Relaxed crystal structures

HgAu2GeTe3S (Cm), relaxed in r2SCAN+rVV10:
{"group": "Cm", "cell": {"a": 8.82, "b": 8.702, "c": 7.359, "beta": 126.68}, "sites": [["Au", "4b", 0, 0.2174, 0], ["Hg", "2a", 0.3865, 0, 0.5143], ["Ge", "2a", 0.9418, 0, 0.5604], ["Te", "2a", 0.3168, 0, 0.8361], ["Te", "4b", 0.3662, 0.2675, 0.2894], ["S", "2a", 0.8225, 0, 0.758]]}
